Relaxed crystal structures

AuIn5Se8 (P-42m), relaxed in r2SCAN+rVV10:
{"group": "P-42m", "cell": {"a": 5.794, "c": 11.662}, "sites": [["Au", "1a", 0, 0, 0], ["In", "1b", 0.5, 0.5, 0.5], ["In", "4m", 0, 0.5, 0.2433], ["Se", "4n", 0.2245, 0.2245, 0.3875], ["Se", "4n", 0.2757, 0.2757, 0.8876]]}

Sc3In3Se4S2 (P-3m1), relaxed in r2SCAN+rVV10:
{"group": "P-3m1", "cell": {"a": 3.84, "c": 22.622}, "sites": [["In", "1a", 0, 0, 0], ["In", "2d", "1/3", "2/3", 0.6697], ["Sc", "1b", 0, 0, 0.5], ["Sc", "2d", "1/3", "2/3", 0.1601], ["S", "2d", "1/3", "2/3", 0.9009], ["Se", "2c", 0, 0, 0.2291], ["Se", "2d", "1/3", "2/3", 0.4316]]}

MgIn2HfSe4 (P2/m), relaxed in r2SCAN+rVV10:
{"group": "P2/m", "cell": {"a": 6.759, "b": 3.873, "c": 7.951, "beta": 106.49}, "sites": [["Hf", "1a", 0, 0, 0], ["Mg", "1e", 0.5, 0.5, 0], ["In", "1f", 0, 0.5, 0.5], ["In", "1g", 0.5, 0, 0.5], ["Se", "2m", 0.7391, 0, 0.1959], ["Se", "2n", 0.2259, 0.5, 0.2017]]}

ScInSe2 (R-3m), relaxed in r2SCAN+rVV10:
{"group": "R-3m", "cell": {"a": 3.795, "c": 26.033}, "sites": [["In", "3a", 0, 0, 0], ["Sc", "3b", 0, 0, 0.5], ["Se", "6c", 0, 0, 0.1082]]}
